Relaxed structures: P213 PtAl(100) on R-3c LaCuO3(01-12)

5 cells of PtAl(100) on 4 of LaCuO3(01-12), with [02-1] along [01-1-1]; the film is strained by +0.5% and −0.8% in the plane and +0.3% along its normal. The learned potential PET-MAD placed the film on the substrate, for up to three pairs of terminations. DFT then relaxed up to 6 Å on each side of the interface, with the rest of the substrate held and the rest of the film rigid, and the same atoms of each slab alone.

The interface (50 Al, 24 Cu, 24 La, 72 O and 50 Pt atoms), relaxed in r2SCAN+rVV10:
220
Lattice="10.8017 0 0 0 10.9391 0 0 0 35.84" pbc="T T F"
O 5.374 0.293 6.659
O 10.775 0.293 6.659
O 2.654 2.454 6.67
O 8.055 2.454 6.67
O 5.374 5.763 6.659
O 10.775 5.763 6.659
O 2.654 7.923 6.67
O 8.055 7.923 6.67
La 2.492 0.121 7.092
La 7.893 0.121 7.092
La 5.2 2.618 7.092
La 10.601 2.618 7.092
La 2.492 5.591 7.092
La 7.893 5.591 7.092
La 5.2 8.088 7.092
La 10.601 8.088 7.092
O 1.125 3.992 8.566
O 6.526 3.992 8.566
O 3.828 4.218 8.557
O 9.229 4.218 8.557
O 1.125 9.461 8.566
O 6.526 9.461 8.566
O 3.828 9.687 8.557
O 9.229 9.687 8.557
Cu 2.584 2.756 8.762
Cu 7.985 2.756 8.762
Cu 5.283 5.449 8.764
Cu 10.684 5.449 8.764
Cu 2.584 8.226 8.762
Cu 7.985 8.226 8.762
Cu 5.283 10.919 8.764
Cu 10.684 10.919 8.764
O 1.34 1.268 8.919
O 6.741 1.268 8.919
O 4.042 1.467 8.91
O 9.443 1.467 8.91
O 1.34 6.737 8.919
O 6.741 6.737 8.919
O 4.042 6.937 8.91
O 9.443 6.937 8.91
O 2.618 2.992 10.706
O 8.018 2.992 10.706
O 5.307 5.214 10.711
O 10.708 5.214 10.711
O 2.618 8.462 10.706
O 8.018 8.462 10.706
O 5.307 10.683 10.711
O 10.708 10.683 10.711
La 5.282 2.738 10.812
La 10.683 2.738 10.812
La 2.583 5.464 10.811
La 7.984 5.464 10.811
La 5.282 8.207 10.812
La 10.683 8.207 10.812
La 2.583 10.934 10.811
La 7.984 10.934 10.811
O 3.884 1.241 12.475
O 9.319 1.233 12.501
O 1.177 1.471 12.532
O 6.581 1.529 12.456
O 1.148 6.948 12.465
Cu 8.041 2.772 12.649
O 3.812 6.687 12.557
O 9.229 6.763 12.562
O 6.466 7.005 12.616
Cu 5.34 0 12.661
Cu 2.662 2.727 12.707
Cu 10.718 5.46 12.659
Cu 2.606 8.198 12.694
Cu 7.989 8.238 12.676
O 9.487 9.474 12.731
Cu 10.756 10.917 12.674
O 9.509 3.981 12.779
Cu 5.299 5.497 12.765
O 1.398 9.677 12.78
O 6.809 9.733 12.778
O 4.151 3.982 12.874
O 1.417 4.195 12.85
O 4.075 9.429 12.932
O 6.792 4.347 13.021
La 10.631 8.154 14.401
La 8.144 0.013 14.514
O 8.148 2.417 14.54
La 5.463 2.67 14.472
La 10.683 2.664 14.47
La 2.568 5.611 14.546
O 5.532 0.265 14.61
O 10.775 5.78 14.585
La 5.399 8.232 14.623
La 2.646 10.834 14.565
O 2.804 2.346 14.689
O 8.044 8.241 14.709
O 0.011 0.04 14.757
La 8.042 5.564 14.813
O 2.307 7.972 14.792
O 4.877 5.971 15.104
O 9.319 4.27 16.24
O 4.24 9.694 16.242
O 1.069 3.729 16.327
O 6.637 3.828 16.336
Cu 2.83 3.153 16.426
Cu 5.467 0.105 16.55
Cu 8.241 2.753 16.575
Cu 0.003 5.353 16.608
O 6.835 7.029 16.643
O 7.083 1.048 16.692
Cu 1.769 8.038 16.732
O 9.683 6.92 16.802
Cu 8.097 8.374 16.794
O 1.843 9.908 16.831
O 8.941 10.075 16.81
O 9.952 1.833 16.878
Cu 0.006 10.309 16.889
O 4.392 2.209 17.034
Cu 5.359 6.04 17.04
O 1.746 6.242 17.094
Al 0.456 2.752 17.735
Al 5.644 3.373 17.706
O 4.431 4.669 17.813
Al 3.392 9.63 17.808
Al 7.9 0.081 17.928
O 1.689 1.48 17.965
Al 3.318 1.858 18.485
O 4.296 8.222 18.503
O 6.681 9.819 18.457
Al 9.631 6.792 18.568
Pt 7.122 6.432 18.816
Pt 2.727 4.261 18.907
Al 1.568 6.416 18.885
Pt 0.568 8.663 18.949
Pt 9.149 1.929 19.025
Pt 4.822 0.219 19.233
Al 5.798 8.582 19.41
Al 8.07 4.177 19.607
Pt 10.733 4.487 19.573
Pt 2.031 0.005 19.841
Pt 6.391 2.381 19.811
Pt 8.586 8.764 19.821
Al 10.202 10.738 19.802
Pt 4.072 6.505 19.859
Al 1.818 3.651 21.113
Al 6.189 5.827 21.08
Pt 4.389 3.929 21.21
Pt 8.796 6.105 21.151
Al 10.509 8.024 21.202
Pt 2.23 8.261 21.23
Al 8.295 1.483 21.264
Pt 0.129 1.763 21.284
Al 3.933 10.233 21.294
Pt 6.596 10.523 21.348
Al 9.849 3.947 22.049
Pt 5.111 8.066 22.012
Al 5.452 1.787 22.099
Al 3.287 6.126 22.136
Al 7.644 8.293 22.099
Al 1.168 10.509 22.138
Pt 2.903 1.562 22.191
Pt 7.245 3.741 22.174
Pt 0.73 5.881 22.159
Pt 9.372 10.238 22.196
Pt 2.632 4.127 23.644
Al 5.2 4.353 23.616
Pt 6.96 6.298 23.607
Al 9.535 6.539 23.632
Al 3.076 8.705 23.626
Al 7.379 0.008 23.691
Pt 9.132 1.94 23.666
Al 0.906 2.184 23.662
Pt 0.488 8.487 23.656
Pt 4.778 10.661 23.678
Al 3.713 1.916 24.549
Al 8.034 4.104 24.549
Al 1.553 6.291 24.549
Al 5.874 8.479 24.549
Al 10.194 10.667 24.549
Pt 6.294 2.158 24.555
Pt 10.614 4.346 24.555
Pt 4.133 6.533 24.555
Pt 8.454 8.721 24.555
Pt 1.973 10.909 24.555
Al 8.297 1.508 26.087
Pt 0.08 1.756 26.07
Al 1.816 3.696 26.087
Pt 4.4 3.944 26.07
Al 6.137 5.883 26.087
Pt 8.721 6.132 26.07
Al 10.458 8.071 26.087
Pt 2.24 8.32 26.07
Al 3.977 10.259 26.087
Pt 6.561 10.508 26.07
Pt 2.878 1.508 26.917
Pt 7.199 3.696 26.917
Pt 0.718 5.884 26.917
Pt 5.039 8.072 26.917
Pt 9.36 10.26 26.917
Al 5.454 1.731 26.983
Al 9.774 3.918 26.983
Al 3.293 6.106 26.983
Al 7.614 8.294 26.983
Al 1.133 10.482 26.983
Pt 9.077 1.882 28.52
Pt 2.596 4.07 28.52
Pt 6.916 6.258 28.52
Pt 0.435 8.445 28.52
Pt 4.756 10.633 28.52
Al 0.849 2.154 28.618
Al 5.17 4.342 28.618
Al 9.49 6.529 28.618
Al 3.009 8.717 28.618
Al 7.33 10.905 28.618
Pt 1.941 0.007 29.298
Al 3.738 1.917 29.342
Pt 6.262 2.195 29.298
Al 8.058 4.105 29.342
Pt 10.583 4.383 29.298
Al 1.577 6.293 29.342
Pt 4.102 6.571 29.298
Al 5.898 8.481 29.342
Pt 8.422 8.759 29.298
Al 10.219 10.669 29.342

The strained slab of P213 PtAl(100) alone (50 Al and 50 Pt atoms), relaxed in r2SCAN+rVV10:
100
Lattice="10.8017 0 0 0 10.9391 0 0 0 24" pbc="T T F"
Al 7.351 0.108 6.785
Pt 9.065 1.97 6.823
Al 0.87 2.296 6.785
Pt 2.584 4.157 6.823
Al 5.191 4.484 6.785
Pt 6.904 6.345 6.823
Al 9.512 6.672 6.785
Pt 0.423 8.533 6.823
Al 3.031 8.859 6.785
Pt 4.744 10.721 6.823
Al 3.637 1.97 7.483
Al 7.958 4.158 7.484
Al 1.477 6.346 7.484
Al 5.798 8.533 7.484
Al 10.118 10.721 7.483
Pt 1.877 0.076 7.583
Pt 6.197 2.264 7.583
Pt 10.518 4.451 7.583
Pt 4.037 6.639 7.583
Pt 8.358 8.827 7.583
Al 8.219 1.591 9.139
Al 1.738 3.779 9.139
Al 6.059 5.967 9.139
Al 10.38 8.154 9.139
Al 3.899 10.342 9.139
Pt 0.023 1.832 9.174
Pt 4.343 4.02 9.174
Pt 8.664 6.208 9.174
Pt 2.183 8.396 9.174
Pt 6.504 10.584 9.174
Pt 2.85 1.6 10.011
Al 5.419 1.842 10.013
Pt 7.171 3.787 10.011
Al 9.74 4.03 10.013
Pt 0.69 5.975 10.011
Al 3.259 6.218 10.013
Pt 5.01 8.163 10.011
Al 7.58 8.406 10.013
Pt 9.331 10.351 10.011
Al 1.099 10.594 10.013
Al 7.318 0.073 11.565
Pt 9.053 2.003 11.562
Al 0.837 2.261 11.564
Pt 2.572 4.191 11.562
Al 5.158 4.449 11.565
Pt 6.893 6.379 11.562
Al 9.478 6.637 11.564
Pt 0.411 8.567 11.562
Al 2.997 8.825 11.565
Pt 4.732 10.755 11.562
Pt 1.912 0.068 12.456
Al 3.652 2.014 12.45
Pt 6.233 2.256 12.456
Al 7.973 4.202 12.45
Pt 10.553 4.444 12.456
Al 1.492 6.389 12.45
Pt 4.072 6.631 12.456
Al 5.813 8.577 12.45
Pt 8.393 8.819 12.456
Al 10.133 10.765 12.45
Al 8.236 1.606 13.989
Pt 0.019 1.855 13.971
Al 1.755 3.794 13.989
Pt 4.339 4.042 13.971
Al 6.076 5.981 13.989
Pt 8.66 6.23 13.971
Al 10.397 8.169 13.989
Pt 2.179 8.418 13.971
Al 3.916 10.357 13.989
Pt 6.5 10.606 13.971
Pt 2.817 1.606 14.819
Pt 7.138 3.794 14.819
Pt 0.657 5.982 14.819
Pt 4.978 8.17 14.819
Pt 9.299 10.358 14.819
Al 5.393 1.829 14.884
Al 9.713 4.016 14.884
Al 3.232 6.204 14.884
Al 7.553 8.392 14.884
Al 1.072 10.58 14.884
Pt 9.016 1.98 16.422
Pt 2.535 4.168 16.422
Pt 6.855 6.356 16.422
Pt 0.374 8.543 16.422
Pt 4.695 10.731 16.422
Al 7.269 0.064 16.519
Al 0.788 2.252 16.519
Al 5.109 4.44 16.519
Al 9.429 6.628 16.519
Al 2.948 8.816 16.519
Pt 1.88 0.105 17.199
Al 3.677 2.016 17.243
Pt 6.201 2.293 17.199
Al 7.997 4.204 17.243
Pt 10.522 4.481 17.199
Al 1.516 6.391 17.243
Pt 4.041 6.669 17.199
Al 5.837 8.579 17.243
Pt 8.361 8.857 17.199
Al 10.158 10.767 17.243
